Relaxed structures from a DFT study of Cd on Al's site at the intrinsic stacking fault on (111) in AlSb (F-43m)

They can include metastable forms, forms that only their symmetry keeps from distorting, and reference structures, such as a clean host or a free molecule. Many lattices were held, and may come from another functional. Learned potentials proposed many of the starting structures, and made any amorphous part.

A periodic cell with the fault and a point defect at one site (95 Al, 1 Cd and 96 Sb atoms, charge -1), relaxed in r2SCAN:
192
Lattice="13.1117 -7.5701 0 0 15.1401 0 0 0 28.5801" pbc="T T T"
Sb 10.933 -3.791 2.649
Sb 4.361 -0.002 2.649
Sb 2.178 3.779 2.649
Sb 10.929 3.795 2.649
Sb 8.751 7.568 2.649
Sb 2.183 11.365 2.649
Sb 6.555 -3.784 2.655
Sb 8.741 0 2.659
Sb 6.557 3.786 2.655
Sb 0 7.569 2.655
Sb 4.371 7.57 2.659
Sb 0 0.001 2.762
Al 8.745 -5.048 3.536
Al 6.548 -1.257 3.54
Al 10.927 -1.271 3.54
Al 4.367 2.521 3.536
Al 8.749 2.529 3.54
Al 2.185 6.299 3.54
Al 6.565 6.313 3.54
Al 0 10.098 3.536
Al 4.363 10.099 3.54
Al 2.175 -1.255 3.575
Al 0 2.513 3.576
Al 10.937 6.315 3.575
Sb 8.743 -5.047 6.22
Sb 6.556 -1.263 6.223
Sb 10.928 -1.26 6.223
Sb 4.369 2.523 6.22
Sb 8.739 2.525 6.223
Sb 2.184 6.31 6.223
Sb 6.556 6.307 6.223
Sb 0 10.096 6.22
Sb 4.373 10.095 6.223
Sb 2.202 -1.271 6.252
Sb 0 2.543 6.252
Sb 10.91 6.299 6.252
Al 10.928 -6.309 7.117
Al 4.381 -2.529 7.134
Al 8.743 -2.524 7.111
Al 2.184 1.261 7.117
Al 6.554 1.261 7.11
Al 10.926 1.264 7.11
Al 4.369 5.047 7.111
Al 8.731 5.041 7.134
Al 0 5.059 7.134
Al 2.186 8.834 7.111
Al 6.557 8.831 7.11
Al 0 12.619 7.117
Sb 10.925 -6.307 9.796
Sb 4.378 -2.527 9.808
Sb 8.742 -2.523 9.791
Sb 2.187 1.263 9.796
Sb 6.555 1.262 9.791
Sb 10.926 1.263 9.791
Sb 4.37 5.047 9.791
Sb 8.734 5.043 9.808
Sb 0 5.056 9.808
Sb 2.185 8.833 9.791
Sb 6.556 8.832 9.791
Sb 0 12.616 9.796
Al 6.562 -3.788 10.698
Al 10.926 -3.784 10.692
Al 0 0.001 10.691
Al 4.372 0.001 10.692
Al 8.741 0.001 10.689
Al 2.186 3.786 10.692
Al 6.55 3.782 10.698
Al 10.926 3.785 10.692
Al 0 7.578 10.698
Al 4.371 7.571 10.689
Al 8.74 7.571 10.692
Al 2.186 11.355 10.692
Sb 6.558 -3.786 13.385
Sb 10.925 -3.785 13.38
Sb 0 0 13.379
Sb 4.371 0.002 13.38
Sb 8.741 0 13.378
Sb 2.186 3.785 13.38
Sb 6.553 3.784 13.385
Sb 10.927 3.784 13.38
Sb 0 7.574 13.385
Sb 4.37 7.57 13.378
Sb 8.74 7.572 13.38
Sb 2.184 11.354 13.38
Al 10.926 -6.308 14.283
Al 4.37 -2.523 14.277
Al 8.742 -2.522 14.285
Al 2.184 1.262 14.283
Al 6.556 1.26 14.285
Al 10.924 1.262 14.285
Al -0.001 5.046 14.277
Al 4.369 5.048 14.285
Al 8.741 5.047 14.277
Al 2.187 8.832 14.285
Al 6.555 8.83 14.285
Al -0.001 12.617 14.283
Sb 10.927 -6.308 16.968
Sb 4.368 -2.521 16.961
Sb 8.742 -2.522 16.97
Sb 2.185 1.262 16.968
Sb 6.556 1.262 16.97
Sb 10.926 1.262 16.969
Sb 0 5.044 16.961
Sb 4.37 5.048 16.969
Sb 8.745 5.049 16.961
Sb 2.186 8.832 16.97
Sb 6.556 8.832 16.97
Sb 0 12.618 16.968
Al 6.551 -3.781 17.858
Al 10.928 -3.785 17.865
Al 0 0.001 17.869
Al 4.37 0 17.865
Al 8.742 0.001 17.869
Al 2.185 3.785 17.865
Al 6.561 3.789 17.858
Al 10.927 3.787 17.865
Al 0 7.565 17.858
Al 4.371 7.571 17.869
Al 8.742 7.57 17.865
Al 2.186 11.357 17.865
Sb 6.545 -3.778 20.527
Sb 10.927 -3.787 20.536
Sb 0 0 20.541
Sb 4.368 0.001 20.536
Sb 8.741 0.001 20.541
Sb 2.185 3.783 20.536
Sb 6.567 3.792 20.527
Sb 10.928 3.788 20.536
Sb 0 7.558 20.527
Sb 4.371 7.571 20.541
Sb 8.744 7.571 20.536
Sb 2.183 11.358 20.536
Al 8.729 -5.039 21.414
Al 2.185 -1.261 21.444
Al 6.552 -1.258 21.434
Al 10.926 -1.266 21.434
Al 0 2.523 21.443
Al 4.383 2.531 21.414
Al 8.746 2.526 21.434
Al 2.186 6.304 21.434
Al 6.56 6.312 21.434
Al 10.928 6.309 21.443
Al 0 10.08 21.414
Al 4.366 10.096 21.434
Sb 8.725 -5.037 24.077
Sb 2.177 -1.256 24.114
Sb 6.55 -1.257 24.106
Sb 10.926 -1.268 24.106
Sb 0 2.514 24.113
Sb 4.387 2.533 24.078
Sb 8.748 2.527 24.106
Sb 2.186 6.302 24.106
Sb 6.562 6.313 24.106
Sb 10.935 6.314 24.113
Sb 0 10.076 24.078
Sb 4.364 10.097 24.106
Al 10.899 -6.292 24.998
Al 4.362 -2.518 25.004
Al 8.734 -2.523 24.996
Al 2.213 1.278 24.999
Al 6.56 1.269 24.996
Al 10.931 1.256 24.996
Al 0 5.037 25.004
Al 4.378 5.047 24.996
Al 8.75 5.052 25.004
Al 2.182 8.826 24.996
Al 6.552 8.839 24.996
Al 0 12.586 24.999
Sb 10.848 -6.263 27.637
Sb 2.261 1.306 27.638
Sb 0 12.53 27.638
Sb 4.356 -2.514 27.678
Sb 8.721 -2.507 27.671
Sb 10.923 1.237 27.671
Sb 6.579 1.271 27.671
Sb 0 5.03 27.678
Sb 4.39 5.063 27.671
Sb 8.756 5.056 27.678
Sb 2.189 8.808 27.671
Sb 6.532 8.841 27.671
Al 10.898 -3.786 28.543
Al 4.383 0.026 28.542
Al 2.214 3.784 28.542
Al 10.942 3.762 28.542
Al 8.728 7.596 28.542
Al 2.17 11.333 28.542
Cd 13.109 -7.568 28.568
Al 6.542 -3.776 28.554
Al 8.741 0.001 28.558
Al 6.57 3.794 28.554
Al 0 7.554 28.554
Al 4.37 7.571 28.558
